Relaxed structures: Al0.25Ga0.75Sb/Al0.6875Ga0.3125Sb on InAs(001)

Each layer is strained to the substrate's lattice, and an alloy is one quasirandom cell.

A superlattice of the two layers (Al25Ga23Sb48), relaxed in r2SCAN:
96
Lattice="8.6069 0 0 0 8.6069 0 0 0 37.1149" pbc="T T T"
Ga 4.309 0 0.767
Al 8.603 0 0.766
Ga 4.308 4.303 0.765
Ga 8.603 4.303 0.759
Sb 2.159 0 2.304
Sb 6.448 0.001 2.32
Sb 2.151 4.303 2.294
Sb 6.456 4.302 2.31
Al 2.154 6.453 3.849
Al 2.154 2.153 3.85
Ga 6.452 2.154 3.857
Ga 6.452 6.452 3.853
Sb 4.31 2.154 5.402
Sb 8.6 2.152 5.399
Sb 4.313 6.452 5.397
Sb 8.597 6.455 5.394
Ga 4.312 4.306 6.935
Ga 8.599 4.306 6.934
Ga 4.312 8.604 6.935
Ga 8.599 8.604 6.935
Sb 6.455 0 8.479
Sb 2.154 4.311 8.459
Sb 6.453 4.303 8.475
Sb 2.152 8.599 8.463
Al 2.153 2.155 10.007
Ga 6.452 2.155 10.01
Ga 2.154 6.452 10.004
Ga 6.453 6.451 10.008
Sb 8.597 2.16 11.548
Sb 8.605 6.447 11.539
Sb 4.306 6.455 11.547
Sb 4.313 2.152 11.555
Ga 4.31 4.306 13.087
Ga 8.6 4.307 13.087
Ga 4.311 8.604 13.087
Al 8.601 8.605 13.085
Sb 2.158 0 14.617
Sb 2.154 4.304 14.614
Sb 6.453 4.306 14.634
Sb 6.448 8.604 14.639
Al 2.155 2.15 16.164
Ga 6.449 2.151 16.171
Al 2.155 6.457 16.165
Ga 6.448 6.456 16.174
Sb 4.308 2.148 17.722
Sb 8.6 2.151 17.71
Sb 4.308 6.46 17.723
Sb 8.6 6.456 17.711
Ga 4.308 0.001 19.266
Al 8.602 0 19.265
Al 4.309 4.303 19.273
Al 8.602 4.303 19.264
Sb 2.16 0.001 20.814
Sb 6.446 0.001 20.822
Sb 2.151 4.303 20.819
Sb 6.457 4.303 20.827
Al 2.157 2.153 22.376
Al 6.451 2.153 22.38
Al 2.157 6.454 22.374
Al 6.451 6.455 22.375
Sb 0.001 2.149 23.929
Sb 4.303 2.158 23.941
Sb 4.306 6.449 23.936
Sb 8.606 6.458 23.924
Al 0 4.307 25.481
Ga 4.306 4.306 25.487
Al -0.001 8.604 25.485
Al 4.305 8.604 25.488
Sb 6.456 0 27.041
Sb 2.161 4.31 27.03
Sb 6.448 4.304 27.037
Sb 2.152 8.599 27.034
Al 2.156 2.15 28.577
Ga 6.449 2.151 28.579
Ga 2.157 6.455 28.576
Ga 6.45 6.456 28.578
Sb 4.31 2.146 30.129
Sb 8.6 2.155 30.117
Sb 0 6.453 30.11
Sb 4.304 6.461 30.121
Al 4.307 4.305 31.673
Al 8.605 4.305 31.67
Ga 4.306 8.605 31.667
Al 8.604 8.606 31.665
Sb 2.159 0 33.219
Sb 2.153 4.304 33.225
Sb 6.455 4.306 33.227
Sb 6.448 8.604 33.221
Al 2.156 2.152 34.78
Al 6.451 2.152 34.778
Al 2.156 6.455 34.781
Al 6.451 6.455 34.781
Sb 4.306 2.152 36.341
Sb 8.605 2.154 36.329
Sb 4.305 6.455 36.343
Sb 8.605 6.452 36.331
